Relaxed crystal structures

HfTaONSe2 (P21), relaxed in r2SCAN+rVV10:
{"group": "P2_1", "cell": {"a": 5.744, "b": 5.696, "c": 5.74, "beta": 89.71}, "sites": [["Hf", "2a", 0.0837, 0.077, 0.8213], ["Ta", "2a", 0.4271, 0.924, 0.3318], ["Se", "2a", 0.3436, 0.3416, 0.0843], ["Se", "2a", 0.1613, 0.6586, 0.5941], ["N", "2a", 0.6391, 0.6532, 0.4148], ["O", "2a", 0.8445, 0.353, 0.8876]]}

HfNbONS2 (P21), relaxed in r2SCAN+rVV10:
{"group": "P2_1", "cell": {"a": 5.629, "b": 5.575, "c": 5.621, "beta": 90.05}, "sites": [["Hf", "2a", 0.0772, 0.072, 0.8165], ["Nb", "2a", 0.4318, 0.9311, 0.3277], ["S", "2a", 0.3357, 0.3354, 0.0754], ["S", "2a", 0.1686, 0.668, 0.5862], ["N", "2a", 0.6447, 0.6603, 0.4192], ["O", "2a", 0.8424, 0.35, 0.8937]]}

NbNS (P213), relaxed in r2SCAN+rVV10:
{"group": "P2_13", "cell": {"a": 5.547}, "sites": [["Nb", "4a", 0.0733, 0.0733, 0.0733], ["S", "4a", 0.3326, 0.3326, 0.3326], ["N", "4a", 0.653, 0.653, 0.653]]}

HfNbONS2 (P21), relaxed in r2SCAN+rVV10:
{"group": "P2_1", "cell": {"a": 7.947, "b": 5.575, "c": 7.956, "beta": 90.12}, "sites": [["Nb", "2a", 0.8762, 0.073, 0.9502], ["Nb", "2a", 0.5496, 0.4273, 0.1201], ["N", "2a", 0.6233, 0.1533, 0.9761], ["N", "2a", 0.9737, 0.8462, 0.1139], ["S", "2a", 0.8709, 0.3349, 0.2089], ["S", "2a", 0.2949, 0.1682, 0.1221], ["Hf", "2a", 0.3738, 0.057, 0.4442], ["Hf", "2a", 0.0561, 0.4189, 0.6301], ["O", "2a", 0.1244, 0.1457, 0.4663], ["O", "2a", 0.4698, 0.8338, 0.6315], ["S", "2a", 0.3768, 0.3191, 0.7066], ["S", "2a", 0.7915, 0.1545, 0.6288]]}

HfNbONS2 (P21), relaxed in r2SCAN+rVV10:
{"group": "P2_1", "cell": {"a": 5.584, "b": 5.615, "c": 11.244, "beta": 90.33}, "sites": [["Nb", "2a", 0.0762, 0.073, 0.9141], ["Nb", "2a", 0.5694, 0.4208, 0.8433], ["N", "2a", 0.8426, 0.3426, 0.9529], ["N", "2a", 0.3487, 0.1609, 0.8067], ["S", "2a", 0.3306, 0.3304, 0.0431], ["S", "2a", 0.1713, 0.6692, 0.7949], ["Hf", "2a", 0.0688, 0.0644, 0.4089], ["Hf", "2a", 0.5695, 0.4306, 0.3354], ["O", "2a", 0.8468, 0.3424, 0.4512], ["O", "2a", 0.3441, 0.144, 0.2929], ["S", "2a", 0.3351, 0.3296, 0.5404], ["S", "2a", 0.1632, 0.6633, 0.287]]}

HfNbONS2 (P21), relaxed in r2SCAN+rVV10:
{"group": "P2_1", "cell": {"a": 5.611, "b": 5.59, "c": 16.853, "beta": 89.98}, "sites": [["Nb", "2a", 0.6754, 0.427, 0.0242], ["Nb", "2a", 0.1739, 0.5769, 0.1393], ["Nb", "2a", 0.8268, 0.0718, 0.1861], ["Hf", "2a", 0.3168, 0.9343, 0.3053], ["Hf", "2a", 0.6828, 0.4361, 0.3544], ["Hf", "2a", 0.1829, 0.5776, 0.4764], ["N", "2a", 0.4002, 0.6536, 0.0496], ["N", "2a", 0.9056, 0.3429, 0.1127], ["N", "2a", 0.087, 0.8517, 0.2105], ["O", "2a", 0.6027, 0.1599, 0.2769], ["O", "2a", 0.404, 0.6577, 0.3824], ["O", "2a", 0.9075, 0.3517, 0.4472], ["S", "2a", 0.9155, 0.8302, 0.0535], ["S", "2a", 0.4192, 0.1694, 0.1091], ["S", "2a", 0.5782, 0.6737, 0.2183], ["S", "2a", 0.0841, 0.34, 0.2731], ["S", "2a", 0.9167, 0.8402, 0.3877], ["S", "2a", 0.4179, 0.1708, 0.4424]]}

HfTiO2S2 (P21), relaxed in r2SCAN+rVV10:
{"group": "P2_1", "cell": {"a": 5.523, "b": 5.541, "c": 5.534, "beta": 90.83}, "sites": [["Hf", "2a", 0.0743, 0.07, 0.8177], ["Ti", "2a", 0.4311, 0.9266, 0.3261], ["S", "2a", 0.3397, 0.3332, 0.0776], ["S", "2a", 0.1764, 0.6655, 0.587], ["O", "2a", 0.6468, 0.6557, 0.4174], ["O", "2a", 0.8375, 0.3496, 0.8897]]}

HfNbONS2 (R3m), relaxed in r2SCAN+rVV10:
{"group": "R3m", "cell": {"a": 3.484, "c": 27.092}, "sites": [["Nb", "3a", 0, 0, 0.886], ["Hf", "3a", 0, 0, 0.1134], ["N", "3a", 0, 0, 0.1975], ["O", "3a", 0, 0, 0.8068], ["S", "3a", 0, 0, 0.6118], ["S", "3a", 0, 0, 0.3901]]}

HfNbONS2 (P21), relaxed in r2SCAN:
{"group": "P2_1", "cell": {"a": 5.627, "b": 5.605, "c": 16.9, "beta": 89.97}, "sites": [["Nb", "2a", 0.6751, 0.427, 0.0242], ["Nb", "2a", 0.1734, 0.5779, 0.1392], ["Nb", "2a", 0.8271, 0.0725, 0.186], ["Hf", "2a", 0.317, 0.9348, 0.3052], ["Hf", "2a", 0.6827, 0.4365, 0.3544], ["Hf", "2a", 0.1828, 0.5781, 0.4763], ["N", "2a", 0.3997, 0.6537, 0.0495], ["N", "2a", 0.9051, 0.3437, 0.1128], ["N", "2a", 0.087, 0.8525, 0.2104], ["O", "2a", 0.6031, 0.1602, 0.2769], ["O", "2a", 0.4041, 0.6582, 0.3823], ["O", "2a", 0.9074, 0.3522, 0.4472], ["S", "2a", 0.9161, 0.8299, 0.0537], ["S", "2a", 0.4198, 0.1706, 0.1087], ["S", "2a", 0.5773, 0.6751, 0.2184], ["S", "2a", 0.0833, 0.3397, 0.2727], ["S", "2a", 0.9177, 0.8397, 0.3879], ["S", "2a", 0.4189, 0.1722, 0.4421]]}
